Relaxed structures from a DFT study of these cases:
- Ta (Im-3m)
- pseudomorphic Ta on Os(0001)

They can include metastable forms and reference structures, such as a clean host or a free molecule. Learned potentials proposed many of the starting structures, and made any amorphous part.

Whole layers (Os8Ta), relaxed in r2SCAN+rVV10 with the first 2 atoms held:
9
Lattice="2.7307 0 0 1.3654 2.3649 0 0 0 37.1" pbc="T T F"
Os 0 0 2
Os 2.731 1.577 4.155
Os 0 0 6.297
Os 2.731 1.577 8.465
Os 0 0 10.612
Os 2.731 1.577 12.773
Os 0 0 14.917
Os 2.731 1.577 17.048
Ta 0 0 19.415

Whole layers (Os8Ta), relaxed in r2SCAN+rVV10 with the first 2 atoms held:
9
Lattice="2.7307 0 0 1.3654 2.3649 0 0 0 37.1" pbc="T T F"
Os 0 0 2
Os 2.731 1.577 4.155
Os 0 0 6.298
Os 2.731 1.577 8.464
Os 0 0 10.614
Os 2.731 1.577 12.777
Os 0 0 14.913
Os 2.731 1.577 17.056
Ta 1.365 0.788 19.43

Whole layers (Os8Ta), relaxed in PBEsol with the first 2 atoms held:
9
Lattice="2.7284 0 0 1.3642 2.3629 0 0 0 37.0688" pbc="T T F"
Os 0 0 1.998
Os 2.728 1.575 4.151
Os 0 0 6.294
Os 2.728 1.575 8.463
Os 0 0 10.611
Os 2.728 1.575 12.772
Os 0 0 14.917
Os 2.728 1.575 17.049
Ta 0 0 19.404

Whole layers (Os8Ta), relaxed in rev-vdW-DF2 with the first 2 atoms held:
9
Lattice="2.7462 0 0 1.3731 2.3783 0 0 0 37.3107" pbc="T T F"
Os 0 0 2.011
Os 2.746 1.585 4.178
Os 0 0 6.334
Os 2.746 1.585 8.516
Os 0 0 10.678
Os 2.746 1.585 12.851
Os 0 0 15.008
Os 2.746 1.585 17.155
Ta 0 0 19.523

Whole layers (Os8Ta), relaxed in RPBE with the first 2 atoms held:
9
Lattice="2.7636 0 0 1.3818 2.3934 0 0 0 37.5471" pbc="T T F"
Os 0 0 2.024
Os 2.764 1.596 4.205
Os 0 0 6.373
Os 2.764 1.596 8.568
Os 0 0 10.741
Os 2.764 1.596 12.93
Os 0 0 15.1
Os 2.764 1.596 17.257
Ta 0 0 19.651

Whole layers (Os8Ta2), relaxed in r2SCAN+rVV10 with the first 2 atoms held:
10
Lattice="2.7307 0 0 1.3654 2.3649 0 0 0 37.1" pbc="T T F"
Os 0 0 2
Os 2.731 1.577 4.155
Os 0 0 6.298
Os 2.731 1.577 8.466
Os 1.365 2.365 10.615
Os 2.732 1.577 12.776
Os 0.003 0.002 14.919
Os 2.744 1.584 17.051
Ta 4.061 2.343 19.44
Ta 2.028 1.168 21.959

Whole layers (Os8Ta2), relaxed in r2SCAN+rVV10 with the first 2 atoms held:
10
Lattice="2.7307 0 0 1.3654 2.3649 0 0 0 37.1" pbc="T T F"
Os 0 0 2
Os 2.731 1.577 4.155
Os 0 0 6.298
Os 2.731 1.577 8.465
Os 0 0 10.614
Os 2.731 1.577 12.775
Os 0 0 14.917
Os 2.731 1.577 17.048
Ta 0 0 19.441
Ta 2.731 1.577 22.045

Whole layers (Os8Ta2), relaxed in PBEsol with the first 2 atoms held:
10
Lattice="2.7284 0 0 1.3642 2.3629 0 0 0 37.0688" pbc="T T F"
Os 0 0 1.998
Os 2.728 1.575 4.151
Os 1.364 2.363 6.295
Os 2.728 1.575 8.463
Os 4.091 2.362 10.611
Os 2.728 1.575 12.772
Os 0.001 0 14.916
Os 2.74 1.581 17.048
Ta 4.057 2.341 19.43
Ta 2.029 1.17 21.944

Whole layers (Os8Ta2), relaxed in rev-vdW-DF2 with the first 2 atoms held:
10
Lattice="2.7462 0 0 1.3731 2.3783 0 0 0 37.3107" pbc="T T F"
Os 0 0 2.011
Os 2.746 1.585 4.178
Os 0 0 6.334
Os 2.746 1.585 8.515
Os 4.118 2.378 10.677
Os 2.746 1.586 12.851
Os 0.002 0.001 15.008
Os 2.758 1.593 17.154
Ta 4.082 2.357 19.548
Ta 2.041 1.178 22.073

Whole layers (Os8Ta2), relaxed in RPBE with the first 2 atoms held:
10
Lattice="2.7636 0 0 1.3818 2.3934 0 0 0 37.5471" pbc="T T F"
Os 0 0 2.024
Os 2.764 1.596 4.205
Os 0 0 6.373
Os 2.764 1.595 8.568
Os 1.381 2.393 10.742
Os 2.765 1.596 12.929
Os 0.003 0.001 15.099
Os 2.776 1.602 17.255
Ta 4.109 2.371 19.676
Ta 2.052 1.183 22.228

Whole layers (Os8Ta3), relaxed in r2SCAN+rVV10 with the first 2 atoms held:
11
Lattice="2.7307 0 0 1.3654 2.3649 0 0 0 37.1" pbc="T T F"
Os 0 0 2
Os 2.731 1.577 4.155
Os 0 0 6.298
Os 2.73 1.576 8.467
Os 4.094 2.364 10.615
Os 2.73 1.576 12.776
Os 1.366 2.364 14.92
Os 2.735 1.577 17.052
Ta 1.358 2.343 19.444
Ta 2.049 1.163 22.024
Ta 0.679 1.157 24.556

Whole layers (Os8Ta3), relaxed in PBEsol with the first 2 atoms held:
11
Lattice="2.7284 0 0 1.3642 2.3629 0 0 0 37.0688" pbc="T T F"
Os 0 0 1.998
Os 2.728 1.575 4.151
Os 0 0 6.294
Os 2.728 1.575 8.462
Os 4.091 2.362 10.611
Os 2.729 1.575 12.771
Os 1.365 2.362 14.916
Os 2.733 1.576 17.047
Ta 4.078 2.345 19.433
Ta 2.048 1.171 22.009
Ta 0.677 1.168 24.531

Whole layers (Os8Ta3), relaxed in rev-vdW-DF2 with the first 2 atoms held:
11
Lattice="2.7462 0 0 1.3731 2.3783 0 0 0 37.3107" pbc="T T F"
Os 0 0 2.011
Os 2.746 1.585 4.178
Os 0 0 6.334
Os 2.745 1.585 8.516
Os 4.118 2.377 10.677
Os 2.747 1.585 12.85
Os 1.375 2.377 15.008
Os 2.751 1.587 17.154
Ta 4.103 2.358 19.552
Ta 2.059 1.176 22.14
Ta 0.677 1.171 24.675

Whole layers (Os8Ta3), relaxed in RPBE with the first 2 atoms held:
11
Lattice="2.7636 0 0 1.3818 2.3934 0 0 0 37.5471" pbc="T T F"
Os 0 0 2.024
Os 2.764 1.596 4.205
Os 0 0 6.373
Os 2.763 1.595 8.568
Os 4.144 2.393 10.742
Os 2.764 1.595 12.929
Os 1.383 2.392 15.1
Os 2.768 1.597 17.256
Ta 4.129 2.371 19.681
Ta 2.07 1.179 22.301
Ta 0.681 1.175 24.866

Whole layers (Os8Ta), relaxed in r2SCAN+rVV10 with the first 2 atoms held:
9
Lattice="2.7307 0 0 1.3654 2.3649 0 0 0 37.1" pbc="T T F"
Os 0 0 2
Os 2.731 1.577 4.155
Os 0 0 6.296
Os 2.731 1.577 8.463
Os 2.73 0 10.625
Os 2.73 1.577 12.768
Os 2.73 0 14.899
Ta 2.73 1.577 17.29
Os 2.73 0 19.542

Whole layers (Os8Ta), relaxed in r2SCAN+rVV10 with the first 2 atoms held:
9
Lattice="2.7307 0 0 1.3654 2.3649 0 0 0 37.1" pbc="T T F"
Os 0 0 2
Os 2.731 1.577 4.155
Os 0 0 6.296
Os 2.731 1.577 8.462
Os 2.731 0.001 10.624
Os 2.731 1.577 12.769
Os 2.731 0.001 14.902
Ta 2.731 1.578 17.291
Os 1.365 0.79 19.544

Whole layers (Os8Ta), relaxed in PBEsol with the first 2 atoms held:
9
Lattice="2.7284 0 0 1.3642 2.3629 0 0 0 37.0688" pbc="T T F"
Os 0 0 1.998
Os 2.728 1.575 4.151
Os 0 0 6.292
Os 2.728 1.575 8.459
Os 0 0 10.621
Os 2.728 1.575 12.764
Os 2.728 0 14.896
Ta 2.728 1.575 17.281
Os 2.728 0 19.53

Whole layers (Os8Ta), relaxed in rev-vdW-DF2 with the first 2 atoms held:
9
Lattice="2.7462 0 0 1.3731 2.3783 0 0 0 37.3107" pbc="T T F"
Os 0 0 2.011
Os 2.746 1.585 4.178
Os 0 0 6.33
Os 2.746 1.585 8.51
Os 0 0 10.685
Os 2.746 1.585 12.84
Os 0 0 14.986
Ta 2.747 1.585 17.382
Os 0 0 19.64

Whole layers (Os8Ta), relaxed in RPBE with the first 2 atoms held:
9
Lattice="2.7636 0 0 1.3818 2.3934 0 0 0 37.5471" pbc="T T F"
Os 0 0 2.024
Os 2.764 1.596 4.205
Os 0 0 6.37
Os 2.764 1.595 8.562
Os 0.001 0 10.752
Os 2.764 1.595 12.92
Os 1.383 2.393 15.076
Ta 2.764 1.595 17.5
Os 1.382 2.393 19.779
